Relaxed surfaces of SrLu2O4 (Pnma)

Miller indices refer to the conventional cell with roughly a = 9.9 Å, b = 3.3 Å, c = 11.7 Å. A slab's termination, or an adsorbate's site, needn't be the most stable one. Unless it was free, the lattice is the bulk crystal's, which may come from another functional.

A (100) slab (32 Lu, 64 O and 16 Sr atoms), relaxed in r2SCAN:
112
Lattice="6.6617 0 0 0 11.73 0 0 0 35.4066" pbc="T T F"
Sr 4.128 6.847 7.781
Sr 5.975 1.872 7.98
O 4.198 4.49 8.113
O 0.703 3.817 8.258
O 0.733 0.162 8.954
O 4.281 0.2 8.989
Lu 2.422 4.367 9.384
O 2.547 6.621 9.426
O 5.769 6.762 9.43
Lu 2.508 10.611 9.46
Lu 5.828 4.586 9.555
Lu 5.82 10.452 9.61
O 4.1 9.124 9.71
O 0.902 9.282 10.032
O 5.816 2.488 10.381
O 2.508 2.566 10.605
Lu 0.865 7.205 10.685
Lu 0.85 1.301 11.016
Lu 4.157 1.294 11.012
O 0.829 5.01 11.011
Lu 4.152 7.156 10.961
O 4.202 4.983 11.096
O 2.513 11.459 11.373
O 5.813 11.414 11.469
O 2.493 7.871 12.268
O 5.818 7.919 12.257
Sr 2.502 4.148 12.705
Sr 0.846 9.89 12.681
Sr 5.843 4.135 12.781
Sr 4.154 9.946 12.763
O 0.819 1.938 13.106
O 4.178 1.935 13.12
O 0.827 5.639 14.018
O 4.171 5.652 14.007
Lu 2.493 7.145 14.395
Lu 5.832 7.163 14.388
O 2.502 10.864 14.446
Lu 2.5 1.343 14.489
Lu 5.828 1.319 14.491
O 5.823 10.848 14.464
O 0.838 8.436 14.99
O 4.158 8.442 14.993
O 2.499 3.343 15.397
O 5.83 3.34 15.393
Lu 0.833 10.437 15.935
O 0.836 0.909 15.977
O 4.161 0.91 15.983
Lu 0.832 4.614 15.995
Lu 4.166 4.615 15.991
Lu 4.163 10.442 15.966
O 2.499 6.136 16.424
O 5.828 6.145 16.416
O 2.494 9.764 17.299
O 5.832 9.76 17.295
Sr 4.164 7.648 17.65
Sr 0.831 7.655 17.651
Sr 2.497 1.783 17.757
Sr 5.83 1.79 17.755
O 0.829 3.895 18.111
O 4.168 3.899 18.108
O 0.833 0.28 18.99
O 4.163 0.271 18.983
Lu 2.499 4.577 19.44
O 2.501 6.775 19.424
O 5.826 6.774 19.429
Lu 2.496 10.48 19.415
Lu 5.829 10.479 19.412
Lu 5.829 4.572 19.472
O 0.832 9.205 20.014
O 4.163 9.209 20.009
O 2.504 2.577 20.414
O 5.824 2.571 20.417
O 0.838 4.983 20.943
Lu 0.833 7.184 20.916
Lu 4.162 7.208 20.917
Lu 0.83 1.298 21.019
Lu 4.168 1.28 21.012
O 4.16 4.999 20.961
O 2.491 11.517 21.4
O 5.835 11.504 21.389
O 2.483 7.8 22.286
O 5.842 7.803 22.301
Sr 2.508 4.081 22.643
Sr 0.819 10 22.625
Sr 5.816 4.025 22.725
Sr 4.16 10.013 22.702
O 4.169 2.006 23.139
O 0.844 2.054 23.149
O 0.849 5.549 23.938
O 4.148 5.594 24.034
O 2.46 10.848 24.311
Lu 2.509 1.291 24.446
Lu 2.504 7.159 24.394
Lu 5.812 7.166 24.39
O 5.833 10.875 24.396
Lu 5.797 1.34 24.721
O 4.154 8.431 24.801
O 0.845 8.353 25.025
O 5.76 3.417 25.374
O 2.562 3.259 25.697
Lu 0.842 4.587 25.797
Lu 4.154 4.746 25.947
Lu 0.834 10.451 25.851
O 4.114 0.756 25.981
O 0.892 0.897 25.976
Lu 4.24 10.232 26.022
O 2.381 6.065 26.417
O 5.929 6.027 26.453
O 5.958 9.682 27.149
O 2.464 10.355 27.293
Sr 0.687 7.737 27.426
Sr 2.534 0.982 27.626

A (302) slab (32 Lu, 64 O and 16 Sr atoms), relaxed in r2SCAN with the first 44 atoms held:
112
Lattice="3.3308 0 0 0 40.4421 0 0 0 26.7777" pbc="T T F"
O 2.498 18.581 11.439
Sr 2.498 0.33 11.828
Lu 0.833 17.041 11.809
Sr 0.833 20.513 11.762
Lu 0.833 37.209 11.785
Lu 2.498 3.6 11.949
Lu 0.833 6.607 11.938
O 2.498 15.643 11.911
Lu 2.498 23.828 11.891
Lu 0.833 26.821 11.996
O 0.833 35.006 11.976
Sr 0.833 9.877 12.059
Lu 2.498 13.44 12.102
Sr 2.498 30.135 12.126
Lu 2.498 33.608 12.078
O 0.833 32.068 12.449
O 2.498 7.863 12.783
O 0.833 4.697 13.041
O 0.833 23.021 13.037
O 2.498 25.712 13.126
O 2.498 11.512 13.173
O 2.498 37.288 13.297
O 0.833 28.479 13.481
O 0.833 13.812 13.605
O 2.498 2.303 13.74
O 2.498 20.627 13.737
O 0.833 40.055 13.652
O 0.833 17.462 13.994
O 2.498 33.698 14.329
Lu 0.833 11.884 14.675
Sr 2.498 15.447 14.718
Lu 0.833 32.158 14.699
Sr 0.833 35.631 14.652
Lu 2.498 18.718 14.839
Lu 0.833 21.724 14.829
O 2.498 30.761 14.802
Lu 2.498 38.946 14.782
Lu 0.833 1.497 14.886
O 0.833 9.681 14.866
Sr 0.833 24.995 14.95
Sr 2.498 4.811 15.016
Lu 2.498 8.284 14.969
Lu 2.498 28.558 14.993
O 0.833 6.744 15.339
O 0.833 9.851 8.054
O 2.498 12.924 8.232
O 2.498 23.304 8.197
O 2.498 30.882 8.151
O 0.833 37.7 8.218
O 0.833 27.548 8.409
O 2.498 3.465 8.573
Sr 2.498 25.698 8.849
Lu 0.833 11.85 8.938
O 2.498 0.539 8.963
Lu 0.833 1.864 8.953
Sr 0.833 5.167 9.013
Lu 2.498 8.972 9.033
O 0.833 19.984 9.04
Lu 2.498 28.857 9.026
Lu 0.833 22.356 9.06
Lu 0.833 31.774 9.114
Lu 2.498 38.634 9.12
Sr 0.833 35.413 9.218
Sr 2.498 14.983 9.307
Lu 2.498 18.658 9.307
O 0.833 17.029 9.451
O 2.498 33.336 9.75
O 0.833 7.727 9.983
O 0.833 30.002 10.241
O 2.498 10.625 10.315
O 2.498 36.757 10.371
O 0.833 13.472 10.619
O 2.498 21.978 10.643
O 0.833 24.765 10.626
O 0.833 39.172 10.79
O 2.498 5.494 10.865
O 2.498 27.593 10.886
O 0.833 2.407 11.032
O 2.498 22.918 15.745
O 0.833 19.83 15.913
O 0.833 38.174 15.892
O 2.498 26.594 15.987
O 0.833 3.346 16.135
O 2.498 0.56 16.152
O 2.498 11.852 16.158
O 0.833 29.01 16.406
O 0.833 14.7 16.463
O 2.498 35.765 16.537
O 2.498 17.597 16.795
O 0.833 32.43 17.028
O 2.498 8.295 17.327
Lu 0.833 6.667 17.47
Sr 0.833 10.341 17.471
Sr 2.498 30.353 17.559
Lu 2.498 2.969 17.717
O 2.498 5.34 17.737
Lu 0.833 16.352 17.744
Lu 0.833 27.133 17.658
Lu 2.498 33.992 17.663
Lu 2.498 13.474 17.839
Sr 2.498 20.157 17.764
Lu 2.498 23.46 17.825
O 0.833 24.785 17.815
Lu 0.833 36.91 17.752
Sr 0.833 40.068 17.929
O 0.833 21.859 18.205
O 2.498 38.219 18.369
O 0.833 12.4 18.545
O 0.833 2.02 18.581
O 2.498 28.066 18.559
O 0.833 34.884 18.627
O 2.498 15.473 18.723

A (001) slab with F added as an adsorbate (1 F, 16 Lu, 32 O and 8 Sr atoms, net moment 0.8 μB), relaxed in r2SCAN with the first 40 atoms held:
57
Lattice="6.6617 0 0 0 9.9652 0 0 0 26.3512" pbc="T T F"
O 0.833 5.078 6.703
O 4.164 5.078 6.703
O 2.498 2.08 7.348
O 5.829 2.08 7.348
Sr 0.833 7.29 7.406
Sr 4.164 7.29 7.406
Lu 0.833 0.84 7.745
Lu 4.164 0.84 7.745
Lu 2.498 4.223 7.683
Lu 5.829 4.223 7.683
O 2.498 9.18 7.825
O 5.829 9.18 7.825
O 2.498 6.292 8.93
O 5.829 6.292 8.93
O 0.833 3.78 9.352
O 4.164 3.78 9.352
O 0.833 0.658 9.817
O 4.164 0.658 9.817
Lu 2.498 9.119 10.258
Lu 5.829 9.119 10.258
Lu 0.833 5.7 10.381
Lu 4.164 5.7 10.381
Sr 2.498 2.494 10.699
Sr 5.829 2.494 10.699
O 0.833 7.865 11.012
O 4.164 7.865 11.012
O 2.498 5.153 11.679
O 5.829 5.153 11.679
O 2.498 0.171 12.172
O 5.829 0.171 12.172
O 0.833 2.882 12.839
O 4.164 2.882 12.839
Sr 2.498 7.477 13.152
Sr 5.829 7.477 13.152
Lu 0.833 0.718 13.47
Lu 4.164 0.718 13.47
Lu 2.498 4.137 13.593
Lu 5.829 4.137 13.593
O 0.833 5.64 14.034
O 4.164 5.64 14.034
O 0.833 8.786 14.505
O 4.163 8.766 14.493
O 2.501 1.235 14.939
O 5.826 1.235 14.939
O 2.586 4.114 15.844
O 5.742 4.115 15.844
Lu 4.163 5.753 16.084
Lu 2.503 9.153 16.13
Lu 5.824 9.153 16.13
Lu 0.832 5.685 16.257
O 2.49 7.026 16.421
O 5.837 7.026 16.422
Sr 4.164 2.29 16.459
Sr 0.833 2.39 16.577
O 0.833 0.044 17.122
O 4.163 0.013 17.139
F 0.834 4.37 17.972

A (001) slab with F added as an adsorbate (1 F, 16 Lu, 32 O and 8 Sr atoms, net moment 0.9 μB), relaxed in r2SCAN with the first 40 atoms held:
57
Lattice="6.6617 0 0 0 9.9652 0 0 0 26.3512" pbc="T T F"
O 0.833 5.078 6.703
O 4.164 5.078 6.703
O 2.498 2.08 7.348
O 5.829 2.08 7.348
Sr 0.833 7.29 7.406
Sr 4.164 7.29 7.406
Lu 0.833 0.84 7.745
Lu 4.164 0.84 7.745
Lu 2.498 4.223 7.683
Lu 5.829 4.223 7.683
O 2.498 9.18 7.825
O 5.829 9.18 7.825
O 2.498 6.292 8.93
O 5.829 6.292 8.93
O 0.833 3.78 9.352
O 4.164 3.78 9.352
O 0.833 0.658 9.817
O 4.164 0.658 9.817
Lu 2.498 9.119 10.258
Lu 5.829 9.119 10.258
Lu 0.833 5.7 10.381
Lu 4.164 5.7 10.381
Sr 2.498 2.494 10.699
Sr 5.829 2.494 10.699
O 0.833 7.865 11.012
O 4.164 7.865 11.012
O 2.498 5.153 11.679
O 5.829 5.153 11.679
O 2.498 0.171 12.172
O 5.829 0.171 12.172
O 0.833 2.882 12.839
O 4.164 2.882 12.839
Sr 2.498 7.477 13.152
Sr 5.829 7.477 13.152
Lu 0.833 0.718 13.47
Lu 4.164 0.718 13.47
Lu 2.498 4.137 13.593
Lu 5.829 4.137 13.593
O 0.833 5.64 14.034
O 4.164 5.64 14.034
O 0.832 8.755 14.484
O 4.164 8.754 14.482
O 2.498 1.207 14.936
O 5.829 1.227 14.945
O 5.829 4.2 15.839
O 2.498 4.161 16.003
Lu 0.826 5.751 16.102
Lu 4.17 5.751 16.102
Lu 2.5 9.15 16.08
Lu 5.828 9.157 16.127
O 2.498 7.031 16.385
O 5.829 7.033 16.434
Sr 0.785 2.306 16.641
Sr 4.212 2.305 16.644
O 0.853 9.919 17.123
O 4.143 9.918 17.125
F 5.83 2.678 18.25

A (001) slab with F added as an adsorbate (1 F, 16 Lu, 32 O and 8 Sr atoms, net moment 0.9 μB), relaxed in r2SCAN with the first 40 atoms held:
57
Lattice="6.6617 0 0 0 9.9652 0 0 0 26.3512" pbc="T T F"
O 0.833 5.078 6.703
O 4.164 5.078 6.703
O 2.498 2.08 7.348
O 5.829 2.08 7.348
Sr 0.833 7.29 7.406
Sr 4.164 7.29 7.406
Lu 0.833 0.84 7.745
Lu 4.164 0.84 7.745
Lu 2.498 4.223 7.683
Lu 5.829 4.223 7.683
O 2.498 9.18 7.825
O 5.829 9.18 7.825
O 2.498 6.292 8.93
O 5.829 6.292 8.93
O 0.833 3.78 9.352
O 4.164 3.78 9.352
O 0.833 0.658 9.817
O 4.164 0.658 9.817
Lu 2.498 9.119 10.258
Lu 5.829 9.119 10.258
Lu 0.833 5.7 10.381
Lu 4.164 5.7 10.381
Sr 2.498 2.494 10.699
Sr 5.829 2.494 10.699
O 0.833 7.865 11.012
O 4.164 7.865 11.012
O 2.498 5.153 11.679
O 5.829 5.153 11.679
O 2.498 0.171 12.172
O 5.829 0.171 12.172
O 0.833 2.882 12.839
O 4.164 2.882 12.839
Sr 2.498 7.477 13.152
Sr 5.829 7.477 13.152
Lu 0.833 0.718 13.47
Lu 4.164 0.718 13.47
Lu 2.498 4.137 13.593
Lu 5.829 4.137 13.593
O 0.833 5.64 14.034
O 4.164 5.64 14.034
O 0.891 8.815 14.481
O 4.105 8.816 14.481
O 5.829 1.215 14.921
O 2.499 1.304 14.927
O 5.828 4.017 15.758
O 5.828 7.141 15.911
O 2.497 4.152 16.028
Lu 2.498 9.14 16.14
Lu 5.828 9.236 16.079
Lu 0.764 5.762 16.193
Lu 4.232 5.761 16.192
Sr 0.833 2.319 16.464
Sr 4.165 2.318 16.463
O 2.498 7.015 16.469
O 0.835 0.04 17.124
O 4.16 0.04 17.124
F 5.836 5.41 17.848

A (001) slab (16 Lu, 32 O and 8 Sr atoms), relaxed in HSE06+D4 with the first 40 atoms held:
56
Lattice="6.6617 0 0 0 9.9652 0 0 0 26.3512" pbc="T T F"
O 0.833 5.078 6.703
O 4.164 5.078 6.703
O 2.498 2.08 7.348
O 5.829 2.08 7.348
Sr 0.833 7.29 7.406
Sr 4.164 7.29 7.406
Lu 0.833 0.84 7.745
Lu 4.164 0.84 7.745
Lu 2.498 4.223 7.683
Lu 5.829 4.223 7.683
O 2.498 9.18 7.825
O 5.829 9.18 7.825
O 2.498 6.292 8.93
O 5.829 6.292 8.93
O 0.833 3.78 9.352
O 4.164 3.78 9.352
O 0.833 0.658 9.817
O 4.164 0.658 9.817
Lu 2.498 9.119 10.258
Lu 5.829 9.119 10.258
Lu 0.833 5.7 10.381
Lu 4.164 5.7 10.381
Sr 2.498 2.494 10.699
Sr 5.829 2.494 10.699
O 0.833 7.865 11.012
O 4.164 7.865 11.012
O 2.498 5.153 11.679
O 5.829 5.153 11.679
O 2.498 0.171 12.172
O 5.829 0.171 12.172
O 0.833 2.882 12.839
O 4.164 2.882 12.839
Sr 2.498 7.477 13.152
Sr 5.829 7.477 13.152
Lu 0.833 0.718 13.47
Lu 4.164 0.718 13.47
Lu 2.498 4.137 13.593
Lu 5.829 4.137 13.593
O 0.833 5.64 14.034
O 4.164 5.64 14.034
O 0.833 8.754 14.493
O 4.164 8.754 14.493
O 2.498 1.309 14.917
O 5.829 1.309 14.917
O 2.498 4.189 16.024
O 5.829 4.189 16.024
Lu 0.833 5.818 16.108
Lu 4.164 5.818 16.108
Lu 2.498 9.203 16.16
Lu 5.829 9.203 16.16
Sr 0.833 2.301 16.427
Sr 4.164 2.301 16.427
O 2.498 7.056 16.505
O 5.829 7.056 16.505
O 0.833 0.104 17.132
O 4.164 0.104 17.132

A (001) slab with F added as an adsorbate (1 F, 16 Lu, 32 O and 8 Sr atoms, net moment 1 μB), relaxed in HSE06+D4 with the first 40 atoms held:
57
Lattice="6.6617 0 0 0 9.9652 0 0 0 26.3512" pbc="T T F"
O 0.833 5.078 6.703
O 4.164 5.078 6.703
O 2.498 2.08 7.348
O 5.829 2.08 7.348
Sr 0.833 7.29 7.406
Sr 4.164 7.29 7.406
Lu 0.833 0.84 7.745
Lu 4.164 0.84 7.745
Lu 2.498 4.223 7.683
Lu 5.829 4.223 7.683
O 2.498 9.18 7.825
O 5.829 9.18 7.825
O 2.498 6.292 8.93
O 5.829 6.292 8.93
O 0.833 3.78 9.352
O 4.164 3.78 9.352
O 0.833 0.658 9.817
O 4.164 0.658 9.817
Lu 2.498 9.119 10.258
Lu 5.829 9.119 10.258
Lu 0.833 5.7 10.381
Lu 4.164 5.7 10.381
Sr 2.498 2.494 10.699
Sr 5.829 2.494 10.699
O 0.833 7.865 11.012
O 4.164 7.865 11.012
O 2.498 5.153 11.679
O 5.829 5.153 11.679
O 2.498 0.171 12.172
O 5.829 0.171 12.172
O 0.833 2.882 12.839
O 4.164 2.882 12.839
Sr 2.498 7.477 13.152
Sr 5.829 7.477 13.152
Lu 0.833 0.718 13.47
Lu 4.164 0.718 13.47
Lu 2.498 4.137 13.593
Lu 5.829 4.137 13.593
O 0.833 5.64 14.034
O 4.164 5.64 14.034
O 4.163 8.747 14.513
O 0.833 8.779 14.549
O 2.485 1.202 14.976
O 5.842 1.202 14.976
O 2.587 4.098 15.848
O 5.741 4.098 15.849
Lu 4.163 5.72 16.091
Lu 2.565 9.116 16.09
Lu 5.762 9.115 16.09
Lu 0.832 5.723 16.244
Sr 4.164 2.255 16.447
Sr 0.833 2.501 16.515
O 2.505 7.017 16.46
O 5.821 7.017 16.461
O 4.163 0.001 17.154
O 0.833 0.114 17.185
F 0.834 4.398 17.971
